Relaxed structures: SrYAgSe3

In SrYAgSe3, every Ag atom was replaced by Na, K or Au. Each began in the structure of SrYAgSe3, and the atoms and the lattice relaxed within its symmetry.

SrYNaSe3 (Cmcm), relaxed in PBEsol (VASP):
{"group": "Cmcm", "cell": {"a": 4.262, "b": 13.675, "c": 10.629}, "sites": [["Na", "4c", 0, 0.478, 0.75], ["Se", "4c", 0, 0.091, 0.75], ["Se", "8f", 0, 0.3606, 0.5502], ["Sr", "4c", 0, 0.2489, 0.25], ["Y", "4a", 0, 0, 0]]}

SrYAuSe3 (Cmcm), relaxed in PBEsol (VASP):
{"group": "Cmcm", "cell": {"a": 4.093, "b": 13.626, "c": 10.525}, "sites": [["Au", "4c", 0, 0.4679, 0.75], ["Se", "4c", 0, 0.0894, 0.75], ["Se", "8f", 0, 0.3559, 0.5532], ["Sr", "4c", 0, 0.2417, 0.25], ["Y", "4a", 0, 0, 0]]}

SrYKSe3 (Cmcm), held on the lattice of SrYAgSe3, relaxed in r2SCAN (VASP):
{"group": "Cmcm", "cell": {"a": 4.183, "b": 13.823, "c": 10.706}, "sites": [["K", "4c", 0, 0.4682, 0.75], ["Se", "4c", 0, 0.1001, 0.75], ["Se", "8f", 0, 0.3555, 0.5311], ["Sr", "4c", 0, 0.2497, 0.25], ["Y", "4a", 0, 0, 0]]}

SrYKSe3 (Cmcm), held on the lattice of SrYAgSe3, relaxed in PBEsol (VASP):
{"group": "Cmcm", "cell": {"a": 4.126, "b": 13.61, "c": 10.54}, "sites": [["K", "4c", 0, 0.4678, 0.75], ["Se", "4c", 0, 0.1018, 0.75], ["Se", "8f", 0, 0.3533, 0.5293], ["Sr", "4c", 0, 0.2468, 0.25], ["Y", "4a", 0, 0, 0]]}
